Relaxed surfaces of RhIrGe2 (Pmn21)

Miller indices refer to the conventional cell with roughly a = 3.4 Å, b = 5.7 Å, c = 6.4 Å. A slab's termination, or an adsorbate's site, needn't be the most stable one. Unless it was free, the lattice is the bulk crystal's, which may come from another functional.

A (101) slab (12 Ge, 6 Ir and 6 Rh atoms), relaxed in RPBE with the first 14 atoms held:
24
Lattice="5.6857 0 0 0 7.3157 0 0 0 22.5143" pbc="T T F"
Ge 0.34 1.619 6.143
Ge 5.346 5.277 6.143
Ir 4.234 0.044 6.838
Ir 1.452 3.702 6.838
Rh 4.309 3.21 7.032
Rh 1.377 6.868 7.032
Ge 2.559 1.633 7.882
Ge 3.127 5.291 7.882
Ge 0.319 3.486 9.008
Ge 5.367 7.144 9.008
Ir 4.24 1.91 9.874
Ir 1.446 5.568 9.874
Rh 1.401 1.425 10.141
Rh 4.284 5.083 10.141
Ge 2.543 3.514 11.012
Ge 3.142 7.172 11.012
Ge 5.388 1.654 12.131
Ge 0.298 5.312 12.131
Ir 1.501 0.103 12.955
Ir 4.185 3.761 12.955
Rh 1.362 3.237 13.167
Rh 4.323 6.894 13.167
Ge 3.193 1.686 13.843
Ge 2.493 5.344 13.843

A (101) slab with H added as an adsorbate (12 Ge, 1 H, 6 Ir and 6 Rh atoms), relaxed in RPBE with the first 14 atoms held:
25
Lattice="5.6857 0 0 0 7.3157 0 0 0 22.5143" pbc="T T F"
Ge 0.34 1.619 6.143
Ge 5.346 5.277 6.143
Ir 4.234 0.044 6.838
Ir 1.452 3.702 6.838
Rh 4.309 3.21 7.032
Rh 1.377 6.868 7.032
Ge 2.559 1.633 7.882
Ge 3.127 5.291 7.882
Ge 0.319 3.486 9.008
Ge 5.367 7.144 9.008
Ir 4.24 1.91 9.874
Ir 1.446 5.568 9.874
Rh 1.401 1.425 10.141
Rh 4.284 5.083 10.141
Ge 2.54 3.519 11.002
Ge 3.16 7.174 10.989
Ge 5.376 1.662 12.105
Ge 0.286 5.304 12.113
Ir 4.181 3.751 12.953
Ir 1.407 0.079 13.088
Rh 1.353 3.226 13.152
Rh 4.265 6.9 13.227
Ge 2.478 5.307 13.841
Ge 3.165 1.69 13.852
H 0.228 7.309 14.269

A (101) slab with H added as an adsorbate (12 Ge, 1 H, 6 Ir and 6 Rh atoms), relaxed in RPBE with the first 14 atoms held:
25
Lattice="5.6857 0 0 0 7.3157 0 0 0 22.5143" pbc="T T F"
Ge 3.192 1.681 6.175
Ge 2.493 5.339 6.175
Rh 1.359 3.231 6.845
Rh 4.327 6.889 6.845
Ir 1.506 0.096 7.069
Ir 4.18 3.754 7.069
Ge 5.389 1.648 7.885
Ge 0.296 5.306 7.885
Ge 2.528 3.508 9.008
Ge 3.158 7.166 9.008
Rh 1.401 1.425 9.874
Rh 4.284 5.083 9.874
Ir 4.24 1.91 10.14
Ir 1.446 5.568 10.14
Ge 0.288 3.486 11.004
Ge 5.374 7.138 11.019
Ge 2.56 1.671 12.105
Ge 3.134 5.315 12.112
Rh 4.295 3.238 12.984
Rh 1.387 6.921 13.049
Ir 1.443 3.736 13.156
Ir 4.229 0.064 13.299
Ge 0.325 1.673 13.903
Ge 5.345 5.289 13.911
H 2.781 7.217 14.236

A (101) slab with S added as an adsorbate (12 Ge, 6 Ir, 6 Rh and 1 S atoms), relaxed in RPBE with the first 14 atoms held:
25
Lattice="5.6857 0 0 0 7.3157 0 0 0 22.5143" pbc="T T F"
Ge 3.192 1.681 6.175
Ge 2.493 5.339 6.175
Rh 1.359 3.231 6.845
Rh 4.327 6.889 6.845
Ir 1.506 0.096 7.069
Ir 4.18 3.754 7.069
Ge 5.389 1.648 7.885
Ge 0.296 5.306 7.885
Ge 2.528 3.508 9.008
Ge 3.158 7.166 9.008
Rh 1.401 1.425 9.874
Rh 4.284 5.083 9.874
Ir 4.24 1.91 10.14
Ir 1.446 5.568 10.14
Ge 0.285 3.486 11.002
Ge 5.329 7.144 11.073
Ge 2.582 1.682 12.082
Ge 3.172 5.27 12.091
Rh 1.42 6.83 12.88
Rh 4.311 3.248 12.986
Ir 1.438 3.731 13.143
Ir 4.226 0.178 13.496
Ge 5.333 5.305 13.913
Ge 0.503 1.623 14.039
S 2.39 0.253 14.95

A (101) slab with S added as an adsorbate (12 Ge, 6 Ir, 6 Rh and 1 S atoms), relaxed in RPBE with the first 14 atoms held:
25
Lattice="5.6857 0 0 0 7.3157 0 0 0 22.5143" pbc="T T F"
Ge 0.34 1.619 6.143
Ge 5.346 5.277 6.143
Ir 4.234 0.044 6.838
Ir 1.452 3.702 6.838
Rh 4.309 3.21 7.032
Rh 1.377 6.868 7.032
Ge 2.559 1.633 7.882
Ge 3.127 5.291 7.882
Ge 0.319 3.486 9.008
Ge 5.367 7.144 9.008
Ir 4.24 1.91 9.874
Ir 1.446 5.568 9.874
Rh 1.401 1.425 10.141
Rh 4.284 5.083 10.141
Ge 2.494 3.511 11.043
Ge 3.121 7.165 11.016
Ge 5.4 1.614 12.087
Ge 0.33 5.356 12.089
Ir 4.232 3.814 12.876
Ir 1.502 0.08 12.988
Rh 4.307 6.877 13.15
Rh 1.351 3.127 13.471
Ge 2.48 5.321 13.891
Ge 3.326 1.674 13.995
S 5.181 3.048 14.939

A (101) slab (12 Ge, 6 Ir and 6 Rh atoms), relaxed in RPBE with the first 14 atoms held:
24
Lattice="5.6857 0 0 0 7.3157 0 0 0 22.5143" pbc="T T F"
Ge 3.192 1.681 6.175
Ge 2.493 5.339 6.175
Rh 1.359 3.231 6.845
Rh 4.327 6.889 6.845
Ir 1.506 0.096 7.069
Ir 4.18 3.754 7.069
Ge 5.389 1.648 7.885
Ge 0.296 5.306 7.885
Ge 2.528 3.508 9.008
Ge 3.158 7.166 9.008
Rh 1.401 1.425 9.874
Rh 4.284 5.083 9.874
Ir 4.24 1.91 10.14
Ir 1.446 5.568 10.14
Ge 0.291 3.483 11.011
Ge 5.395 7.142 11.011
Ge 2.562 1.643 12.129
Ge 3.126 5.301 12.129
Rh 4.302 3.224 12.988
Rh 1.386 6.881 12.988
Ir 4.243 0.051 13.166
Ir 1.444 3.708 13.164
Ge 0.34 1.63 13.885
Ge 5.348 5.288 13.884
